Relaxed surfaces of Fe2Pd4Cr (C2/m)

Miller indices refer to the conventional cell with roughly a = 9.3 Å, b = 5.5 Å, c = 15.7 Å, beta = 99.3°. A slab's termination, or an adsorbate's site, needn't be the most stable one. Unless it was free, the lattice is the bulk crystal's, which may come from another functional.

A (001) slab (4 Cr, 8 Fe and 16 Pd atoms, net moment 14.3 μB), relaxed in r2SCAN:
28
Lattice="5.4032 0 0 2.5932 4.7402 0 0 0 27.6597" pbc="T T F"
Pd 1.642 0.973 7.198
Pd 4.328 0.955 7.234
Pd 2.915 3.338 7.234
Fe 5.688 3.372 7.373
Cr 3.03 1.796 9.406
Fe 7.017 4.159 9.356
Pd 5.716 1.797 9.468
Pd 4.32 4.152 9.468
Pd 3.15 0.261 11.638
Pd 1.741 2.638 11.638
Fe 4.446 2.636 11.618
Cr 0.456 0.271 11.651
Fe 1.869 1.108 13.83
Pd 4.57 1.108 13.83
Pd 3.166 3.478 13.83
Fe 5.867 3.478 13.83
Cr 3.281 1.945 16.009
Pd 5.991 1.954 16.021
Pd 4.59 4.318 16.021
Fe 7.288 4.32 16.042
Pd 3.425 0.418 18.192
Pd 2.011 2.804 18.192
Cr 0.708 0.42 18.254
Fe 4.718 2.797 18.304
Fe 6.046 3.584 20.286
Pd 4.813 1.261 20.425
Pd 3.416 3.617 20.425
Pd 2.096 1.243 20.462

A (001) slab with H added as an adsorbate (12 Cr, 24 Fe, 1 H and 48 Pd atoms, net moment 43.4 μB), relaxed in r2SCAN with the first 48 atoms held:
85
Lattice="7.9964 4.7402 0 -0.2167 9.4804 0 0 0 27.6597" pbc="T T F"
Pd 1.642 0.973 5.948
Pd 4.235 5.713 5.948
Pd 6.828 10.453 5.948
Pd 2.915 3.338 5.984
Pd 1.518 5.695 5.984
Pd 6.921 5.695 5.984
Pd 0.105 8.079 5.984
Pd 5.508 8.079 5.984
Pd 4.111 10.435 5.984
Fe 0.285 3.372 6.123
Fe 5.688 3.372 6.123
Fe 2.878 8.112 6.123
Fe 1.613 4.159 8.106
Fe 7.017 4.159 8.106
Fe 4.207 8.9 8.106
Pd 0.313 1.797 8.218
Cr 3.03 1.796 8.156
Pd 4.32 4.152 8.218
Cr 0.22 6.536 8.156
Pd 2.906 6.538 8.218
Cr 5.623 6.536 8.156
Pd 1.51 8.892 8.218
Pd 6.914 8.892 8.218
Pd 5.499 11.278 8.218
Cr 0.456 0.271 10.401
Pd 1.741 2.638 10.388
Fe 4.446 2.636 10.368
Pd 0.34 5.001 10.388
Cr 3.05 5.011 10.401
Pd 5.744 5.001 10.388
Fe 1.636 7.376 10.368
Pd 4.334 7.379 10.388
Fe 7.04 7.376 10.368
Pd 2.934 9.742 10.388
Cr 5.643 9.751 10.401
Pd 6.928 12.119 10.388
Fe 1.869 1.108 12.58
Fe 0.464 3.478 12.58
Pd 3.166 3.478 12.58
Fe 5.867 3.478 12.58
Pd 1.761 5.848 12.58
Fe 4.462 5.848 12.58
Pd 7.164 5.848 12.58
Pd 0.356 8.218 12.58
Fe 3.057 8.218 12.58
Pd 5.759 8.218 12.58
Pd 4.354 10.588 12.58
Fe 7.055 10.588 12.58
Cr 3.284 1.946 14.761
Pd 0.59 1.954 14.767
Fe 1.885 4.32 14.787
Pd 4.59 4.32 14.767
Fe 7.288 4.32 14.787
Cr 0.473 6.686 14.76
Pd 3.183 6.699 14.77
Cr 5.877 6.687 14.761
Pd 1.785 9.058 14.77
Fe 4.482 9.063 14.801
Pd 7.183 9.061 14.781
Pd 5.776 11.433 14.781
Pd 2.004 2.806 16.937
Pd 0.615 5.164 16.948
Pd 6.017 5.152 16.937
Pd 7.202 12.282 16.948
Fe 4.713 2.797 17.049
Cr 3.296 5.161 16.994
Pd 4.616 7.544 16.951
Fe 7.309 7.533 17.049
Cr 0.49 9.895 16.994
Pd 3.214 9.909 16.951
Cr 5.891 9.898 17.032
Fe 1.914 7.54 17.05
Fe 0.636 3.581 19.037
Fe 6.04 3.579 19.037
Fe 3.23 8.321 19.046
Pd 2.08 1.253 19.203
Pd 3.408 3.611 19.16
Pd 2.009 6.004 19.166
Pd 4.691 5.964 19.203
Pd 7.397 5.997 19.16
Pd 5.989 8.339 19.249
Pd 0.612 8.361 19.166
Pd 4.571 10.732 19.248
Pd 7.295 10.73 19.267
H 5.98 9.951 20.16

A (001) slab with H added as an adsorbate (12 Cr, 24 Fe, 1 H and 48 Pd atoms, net moment 43.3 μB), relaxed in r2SCAN with the first 48 atoms held:
85
Lattice="7.9964 4.7402 0 -0.2167 9.4804 0 0 0 27.6597" pbc="T T F"
Pd 1.642 0.973 5.948
Pd 4.235 5.713 5.948
Pd 6.828 10.453 5.948
Pd 2.915 3.338 5.984
Pd 1.518 5.695 5.984
Pd 6.921 5.695 5.984
Pd 0.105 8.079 5.984
Pd 5.508 8.079 5.984
Pd 4.111 10.435 5.984
Fe 0.285 3.372 6.123
Fe 5.688 3.372 6.123
Fe 2.878 8.112 6.123
Fe 1.613 4.159 8.106
Fe 7.017 4.159 8.106
Fe 4.207 8.9 8.106
Pd 0.313 1.797 8.218
Cr 3.03 1.796 8.156
Pd 4.32 4.152 8.218
Cr 0.22 6.536 8.156
Pd 2.906 6.538 8.218
Cr 5.623 6.536 8.156
Pd 1.51 8.892 8.218
Pd 6.914 8.892 8.218
Pd 5.499 11.278 8.218
Cr 0.456 0.271 10.401
Pd 1.741 2.638 10.388
Fe 4.446 2.636 10.368
Pd 0.34 5.001 10.388
Cr 3.05 5.011 10.401
Pd 5.744 5.001 10.388
Fe 1.636 7.376 10.368
Pd 4.334 7.379 10.388
Fe 7.04 7.376 10.368
Pd 2.934 9.742 10.388
Cr 5.643 9.751 10.401
Pd 6.928 12.119 10.388
Fe 1.869 1.108 12.58
Fe 0.464 3.478 12.58
Pd 3.166 3.478 12.58
Fe 5.867 3.478 12.58
Pd 1.761 5.848 12.58
Fe 4.462 5.848 12.58
Pd 7.164 5.848 12.58
Pd 0.356 8.218 12.58
Fe 3.057 8.218 12.58
Pd 5.759 8.218 12.58
Pd 4.354 10.588 12.58
Fe 7.055 10.588 12.58
Pd 0.591 1.959 14.77
Cr 3.282 1.95 14.759
Fe 1.889 4.323 14.795
Pd 4.593 4.32 14.776
Fe 7.29 4.322 14.793
Cr 0.473 6.692 14.761
Pd 3.183 6.697 14.772
Cr 5.875 6.691 14.76
Pd 1.782 9.063 14.769
Fe 4.482 9.062 14.786
Pd 7.187 9.06 14.769
Pd 5.777 11.437 14.768
Pd 2.022 2.809 16.949
Pd 0.617 5.166 16.942
Pd 6.021 5.169 16.943
Pd 3.213 9.901 16.933
Pd 7.182 12.288 16.948
Cr 0.707 0.421 16.996
Cr 3.299 5.16 17.008
Pd 4.601 7.539 16.952
Fe 7.312 7.542 17.048
Cr 5.894 9.897 16.995
Fe 4.716 2.8 17.056
Fe 1.904 7.541 17.053
Fe 0.644 3.592 19.037
Fe 3.231 8.334 19.038
Fe 5.848 13.061 19.053
Pd 3.382 3.604 19.216
Pd 1.998 6.019 19.179
Pd 7.419 6.021 19.167
Pd 0.594 8.362 19.176
Pd 6.012 8.366 19.167
Pd 1.883 10.708 19.201
Pd 4.594 10.735 19.165
Pd 7.281 10.726 19.213
Pd 4.7 6.004 19.253
H 4.622 4.477 20.131

A (001) slab with H added as an adsorbate (12 Cr, 24 Fe, 1 H and 48 Pd atoms, net moment 43.1 μB), relaxed in r2SCAN with the first 48 atoms held:
85
Lattice="7.9964 4.7402 0 -0.2167 9.4804 0 0 0 27.6597" pbc="T T F"
Pd 1.642 0.973 5.948
Pd 4.235 5.713 5.948
Pd 6.828 10.453 5.948
Pd 2.915 3.338 5.984
Pd 1.518 5.695 5.984
Pd 6.921 5.695 5.984
Pd 0.105 8.079 5.984
Pd 5.508 8.079 5.984
Pd 4.111 10.435 5.984
Fe 0.285 3.372 6.123
Fe 5.688 3.372 6.123
Fe 2.878 8.112 6.123
Fe 1.613 4.159 8.106
Fe 7.017 4.159 8.106
Fe 4.207 8.9 8.106
Pd 0.313 1.797 8.218
Cr 3.03 1.796 8.156
Pd 4.32 4.152 8.218
Cr 0.22 6.536 8.156
Pd 2.906 6.538 8.218
Cr 5.623 6.536 8.156
Pd 1.51 8.892 8.218
Pd 6.914 8.892 8.218
Pd 5.499 11.278 8.218
Cr 0.456 0.271 10.401
Pd 1.741 2.638 10.388
Fe 4.446 2.636 10.368
Pd 0.34 5.001 10.388
Cr 3.05 5.011 10.401
Pd 5.744 5.001 10.388
Fe 1.636 7.376 10.368
Pd 4.334 7.379 10.388
Fe 7.04 7.376 10.368
Pd 2.934 9.742 10.388
Cr 5.643 9.751 10.401
Pd 6.928 12.119 10.388
Fe 1.869 1.108 12.58
Fe 0.464 3.478 12.58
Pd 3.166 3.478 12.58
Fe 5.867 3.478 12.58
Pd 1.761 5.848 12.58
Fe 4.462 5.848 12.58
Pd 7.164 5.848 12.58
Pd 0.356 8.218 12.58
Fe 3.057 8.218 12.58
Pd 5.759 8.218 12.58
Pd 4.354 10.588 12.58
Fe 7.055 10.588 12.58
Cr 3.284 1.947 14.764
Pd 0.592 1.956 14.772
Fe 1.889 4.323 14.794
Pd 4.593 4.318 14.774
Fe 7.294 4.324 14.797
Cr 0.474 6.687 14.759
Pd 3.183 6.699 14.766
Cr 5.877 6.687 14.759
Pd 1.784 9.06 14.772
Fe 4.482 9.063 14.794
Pd 7.188 9.057 14.766
Pd 5.776 11.438 14.774
Pd 2.019 2.81 16.95
Pd 0.612 5.16 16.938
Pd 6.014 5.152 16.947
Pd 4.604 7.541 16.938
Pd 3.218 9.903 16.95
Pd 7.19 12.284 16.947
Cr 0.709 0.42 17.003
Cr 3.299 5.163 16.994
Cr 5.896 9.897 16.994
Fe 4.71 2.792 17.059
Fe 1.906 7.539 17.05
Fe 7.312 7.535 17.05
Fe 0.652 3.586 19.035
Fe 3.242 8.331 19.035
Fe 6.087 3.608 19.059
Pd 2.083 1.235 19.218
Pd 3.4 3.623 19.228
Pd 2.003 6.003 19.166
Pd 4.68 5.999 19.213
Pd 7.401 6.002 19.174
Pd 0.605 8.352 19.174
Pd 6.011 8.356 19.166
Pd 4.594 10.724 19.228
Pd 7.293 10.707 19.213
H 4.748 2.815 20.106

A (001) slab with O added as an adsorbate (12 Cr, 24 Fe, 1 O and 48 Pd atoms, net moment 43.5 μB), relaxed in r2SCAN with the first 48 atoms held:
85
Lattice="7.9964 4.7402 0 -0.2167 9.4804 0 0 0 27.6597" pbc="T T F"
Pd 1.642 0.973 5.948
Pd 4.235 5.713 5.948
Pd 6.828 10.453 5.948
Pd 2.915 3.338 5.984
Pd 1.518 5.695 5.984
Pd 6.921 5.695 5.984
Pd 0.105 8.079 5.984
Pd 5.508 8.079 5.984
Pd 4.111 10.435 5.984
Fe 0.285 3.372 6.123
Fe 5.688 3.372 6.123
Fe 2.878 8.112 6.123
Fe 1.613 4.159 8.106
Fe 7.017 4.159 8.106
Fe 4.207 8.9 8.106
Pd 0.313 1.797 8.218
Cr 3.03 1.796 8.156
Pd 4.32 4.152 8.218
Cr 0.22 6.536 8.156
Pd 2.906 6.538 8.218
Cr 5.623 6.536 8.156
Pd 1.51 8.892 8.218
Pd 6.914 8.892 8.218
Pd 5.499 11.278 8.218
Cr 0.456 0.271 10.401
Pd 1.741 2.638 10.388
Fe 4.446 2.636 10.368
Pd 0.34 5.001 10.388
Cr 3.05 5.011 10.401
Pd 5.744 5.001 10.388
Fe 1.636 7.376 10.368
Pd 4.334 7.379 10.388
Fe 7.04 7.376 10.368
Pd 2.934 9.742 10.388
Cr 5.643 9.751 10.401
Pd 6.928 12.119 10.388
Fe 1.869 1.108 12.58
Fe 0.464 3.478 12.58
Pd 3.166 3.478 12.58
Fe 5.867 3.478 12.58
Pd 1.761 5.848 12.58
Fe 4.462 5.848 12.58
Pd 7.164 5.848 12.58
Pd 0.356 8.218 12.58
Fe 3.057 8.218 12.58
Pd 5.759 8.218 12.58
Pd 4.354 10.588 12.58
Fe 7.055 10.588 12.58
Pd 0.586 1.956 14.763
Fe 1.887 4.317 14.782
Pd 4.591 4.316 14.763
Fe 7.286 4.324 14.782
Cr 0.478 6.689 14.767
Pd 3.187 6.7 14.765
Cr 5.868 6.703 14.772
Pd 1.787 9.061 14.765
Fe 4.48 9.061 14.82
Pd 7.181 9.06 14.772
Cr 3.077 11.411 14.772
Pd 5.775 11.432 14.772
Pd 2.017 2.793 16.921
Pd 0.61 5.146 16.936
Pd 6.012 5.169 16.921
Pd 7.184 12.286 16.936
Cr 0.707 0.419 16.98
Cr 3.301 5.16 16.98
Fe 1.872 7.516 16.979
Pd 4.573 7.544 16.991
Pd 3.193 9.872 16.991
Cr 5.895 9.9 17.022
Fe 7.298 7.536 17.064
Fe 4.494 12.266 17.064
Fe 0.633 3.58 19.017
Fe 5.821 13.057 19.017
Pd 2.033 6.033 19.129
Pd 0.649 8.368 19.129
Pd 2.072 1.302 19.217
Pd 3.378 3.646 19.152
Pd 4.73 5.933 19.217
Pd 7.413 5.953 19.152
Fe 3.228 8.32 19.244
Pd 6.094 8.337 19.241
Pd 7.32 10.745 19.21
Pd 4.619 10.825 19.241
O 4.398 9.013 20.367

A (001) slab with O added as an adsorbate (12 Cr, 24 Fe, 1 O and 48 Pd atoms, net moment 43.4 μB), relaxed in r2SCAN with the first 48 atoms held:
85
Lattice="7.9964 4.7402 0 -0.2167 9.4804 0 0 0 27.6597" pbc="T T F"
Pd 1.642 0.973 5.948
Pd 4.235 5.713 5.948
Pd 6.828 10.453 5.948
Pd 2.915 3.338 5.984
Pd 1.518 5.695 5.984
Pd 6.921 5.695 5.984
Pd 0.105 8.079 5.984
Pd 5.508 8.079 5.984
Pd 4.111 10.435 5.984
Fe 0.285 3.372 6.123
Fe 5.688 3.372 6.123
Fe 2.878 8.112 6.123
Fe 1.613 4.159 8.106
Fe 7.017 4.159 8.106
Fe 4.207 8.9 8.106
Pd 0.313 1.797 8.218
Cr 3.03 1.796 8.156
Pd 4.32 4.152 8.218
Cr 0.22 6.536 8.156
Pd 2.906 6.538 8.218
Cr 5.623 6.536 8.156
Pd 1.51 8.892 8.218
Pd 6.914 8.892 8.218
Pd 5.499 11.278 8.218
Cr 0.456 0.271 10.401
Pd 1.741 2.638 10.388
Fe 4.446 2.636 10.368
Pd 0.34 5.001 10.388
Cr 3.05 5.011 10.401
Pd 5.744 5.001 10.388
Fe 1.636 7.376 10.368
Pd 4.334 7.379 10.388
Fe 7.04 7.376 10.368
Pd 2.934 9.742 10.388
Cr 5.643 9.751 10.401
Pd 6.928 12.119 10.388
Fe 1.869 1.108 12.58
Fe 0.464 3.478 12.58
Pd 3.166 3.478 12.58
Fe 5.867 3.478 12.58
Pd 1.761 5.848 12.58
Fe 4.462 5.848 12.58
Pd 7.164 5.848 12.58
Pd 0.356 8.218 12.58
Fe 3.057 8.218 12.58
Pd 5.759 8.218 12.58
Pd 4.354 10.588 12.58
Fe 7.055 10.588 12.58
Pd 0.59 1.959 14.765
Fe 1.894 4.322 14.787
Pd 4.599 4.323 14.767
Fe 7.29 4.329 14.787
Cr 0.482 6.692 14.761
Pd 3.189 6.701 14.766
Cr 5.874 6.701 14.781
Pd 1.789 9.064 14.763
Fe 4.485 9.059 14.813
Pd 7.189 9.063 14.77
Cr 3.074 11.425 14.767
Pd 5.776 11.434 14.772
Pd 2.015 2.802 16.931
Pd 0.625 5.168 16.931
Pd 6.017 5.169 16.949
Pd 7.195 12.295 16.927
Cr 0.718 0.426 16.984
Cr 3.315 5.16 16.993
Fe 1.898 7.53 17.007
Pd 4.584 7.544 16.979
Pd 3.21 9.881 16.96
Cr 5.909 9.888 17.01
Fe 4.723 2.801 17.053
Fe 7.311 7.555 17.068
Fe 0.647 3.616 19.02
Fe 6.057 3.608 19.036
Pd 3.406 3.621 19.149
Pd 2.028 6.015 19.137
Pd 0.635 8.372 19.137
Pd 2.116 1.264 19.217
Pd 7.456 5.999 19.162
Pd 6.096 8.383 19.227
Pd 4.628 10.779 19.159
Pd 7.306 10.773 19.193
Pd 4.749 5.906 19.303
Fe 3.213 8.449 19.267
O 4.408 7.716 20.36

A (001) slab with O added as an adsorbate (12 Cr, 24 Fe, 1 O and 48 Pd atoms, net moment 43.4 μB), relaxed in r2SCAN with the first 48 atoms held:
85
Lattice="7.9964 4.7402 0 -0.2167 9.4804 0 0 0 27.6597" pbc="T T F"
Pd 1.642 0.973 5.948
Pd 4.235 5.713 5.948
Pd 6.828 10.453 5.948
Pd 2.915 3.338 5.984
Pd 1.518 5.695 5.984
Pd 6.921 5.695 5.984
Pd 0.105 8.079 5.984
Pd 5.508 8.079 5.984
Pd 4.111 10.435 5.984
Fe 0.285 3.372 6.123
Fe 5.688 3.372 6.123
Fe 2.878 8.112 6.123
Fe 1.613 4.159 8.106
Fe 7.017 4.159 8.106
Fe 4.207 8.9 8.106
Pd 0.313 1.797 8.218
Cr 3.03 1.796 8.156
Pd 4.32 4.152 8.218
Cr 0.22 6.536 8.156
Pd 2.906 6.538 8.218
Cr 5.623 6.536 8.156
Pd 1.51 8.892 8.218
Pd 6.914 8.892 8.218
Pd 5.499 11.278 8.218
Cr 0.456 0.271 10.401
Pd 1.741 2.638 10.388
Fe 4.446 2.636 10.368
Pd 0.34 5.001 10.388
Cr 3.05 5.011 10.401
Pd 5.744 5.001 10.388
Fe 1.636 7.376 10.368
Pd 4.334 7.379 10.388
Fe 7.04 7.376 10.368
Pd 2.934 9.742 10.388
Cr 5.643 9.751 10.401
Pd 6.928 12.119 10.388
Fe 1.869 1.108 12.58
Fe 0.464 3.478 12.58
Pd 3.166 3.478 12.58
Fe 5.867 3.478 12.58
Pd 1.761 5.848 12.58
Fe 4.462 5.848 12.58
Pd 7.164 5.848 12.58
Pd 0.356 8.218 12.58
Fe 3.057 8.218 12.58
Pd 5.759 8.218 12.58
Pd 4.354 10.588 12.58
Fe 7.055 10.588 12.58
Pd 0.589 1.958 14.767
Fe 1.893 4.324 14.793
Pd 4.594 4.317 14.767
Fe 7.295 4.325 14.793
Cr 0.477 6.689 14.76
Pd 3.185 6.697 14.773
Cr 5.876 6.691 14.762
Pd 1.784 9.06 14.773
Fe 4.483 9.063 14.801
Pd 7.191 9.063 14.77
Cr 3.07 11.424 14.762
Pd 5.782 11.439 14.77
Pd 2.016 2.804 16.931
Pd 0.633 5.167 16.94
Pd 6.02 5.163 16.931
Pd 7.213 12.296 16.94
Cr 0.709 0.42 17.007
Cr 3.302 5.161 17.007
Pd 4.594 7.541 16.954
Fe 7.316 7.548 17.045
Pd 3.2 9.891 16.954
Cr 5.892 9.899 16.992
Fe 4.514 12.276 17.045
Fe 1.914 7.541 17.053
Fe 0.667 3.605 19.03
Fe 5.859 13.075 19.03
Pd 2.079 1.28 19.206
Pd 3.444 3.604 19.157
Pd 1.983 5.942 19.215
Pd 4.714 5.95 19.206
Pd 7.408 6.032 19.157
Pd 0.544 8.368 19.215
Fe 3.33 8.38 19.169
Pd 6.018 8.355 19.168
Pd 7.262 10.711 19.201
Pd 4.599 10.75 19.168
O 2.22 7.722 20.388

A (001) slab (12 Cr, 24 Fe and 48 Pd atoms, net moment 43.2 μB), relaxed in r2SCAN with the first 48 atoms held:
84
Lattice="7.9964 4.7402 0 -0.2167 9.4804 0 0 0 27.6597" pbc="T T F"
Pd 1.642 0.973 5.948
Pd 4.235 5.713 5.948
Pd 6.828 10.453 5.948
Pd 2.915 3.338 5.984
Pd 1.518 5.695 5.984
Pd 6.921 5.695 5.984
Pd 0.105 8.079 5.984
Pd 5.508 8.079 5.984
Pd 4.111 10.435 5.984
Fe 0.285 3.372 6.123
Fe 5.688 3.372 6.123
Fe 2.878 8.112 6.123
Fe 1.613 4.159 8.106
Fe 7.017 4.159 8.106
Fe 4.207 8.9 8.106
Pd 0.313 1.797 8.218
Cr 3.03 1.796 8.156
Pd 4.32 4.152 8.218
Cr 0.22 6.536 8.156
Pd 2.906 6.538 8.218
Cr 5.623 6.536 8.156
Pd 1.51 8.892 8.218
Pd 6.914 8.892 8.218
Pd 5.499 11.278 8.218
Cr 0.456 0.271 10.401
Pd 1.741 2.638 10.388
Fe 4.446 2.636 10.368
Pd 0.34 5.001 10.388
Cr 3.05 5.011 10.401
Pd 5.744 5.001 10.388
Fe 1.636 7.376 10.368
Pd 4.334 7.379 10.388
Fe 7.04 7.376 10.368
Pd 2.934 9.742 10.388
Cr 5.643 9.751 10.401
Pd 6.928 12.119 10.388
Fe 1.869 1.108 12.58
Fe 0.464 3.478 12.58
Pd 3.166 3.478 12.58
Fe 5.867 3.478 12.58
Pd 1.761 5.848 12.58
Fe 4.462 5.848 12.58
Pd 7.164 5.848 12.58
Pd 0.356 8.218 12.58
Fe 3.057 8.218 12.58
Pd 5.759 8.218 12.58
Pd 4.354 10.588 12.58
Fe 7.055 10.588 12.58
Cr 3.282 1.946 14.759
Pd 0.589 1.955 14.772
Fe 1.886 4.321 14.792
Pd 4.591 4.318 14.772
Fe 7.289 4.321 14.792
Cr 0.471 6.685 14.759
Pd 3.181 6.695 14.772
Cr 5.876 6.685 14.759
Pd 1.781 9.058 14.772
Fe 4.479 9.061 14.792
Pd 7.185 9.058 14.772
Pd 5.775 11.436 14.772
Pd 2.012 2.804 16.942
Pd 0.616 5.159 16.944
Pd 6.019 5.16 16.942
Pd 4.606 7.545 16.943
Pd 3.21 9.9 16.943
Pd 7.198 12.285 16.944
Cr 3.3 5.16 17.003
Cr 0.491 9.899 17.003
Cr 5.894 9.9 17.004
Fe 4.719 2.798 17.055
Fe 1.907 7.536 17.054
Fe 7.313 7.537 17.055
Fe 0.646 3.585 19.042
Fe 6.048 3.586 19.042
Fe 3.237 8.325 19.041
Pd 2.095 1.242 19.212
Pd 3.417 3.617 19.175
Pd 2.002 6 19.177
Pd 4.689 5.982 19.212
Pd 7.406 6.002 19.175
Pd 0.605 8.357 19.177
Pd 6.008 8.357 19.177
Pd 4.596 10.741 19.177
Pd 7.282 10.723 19.213
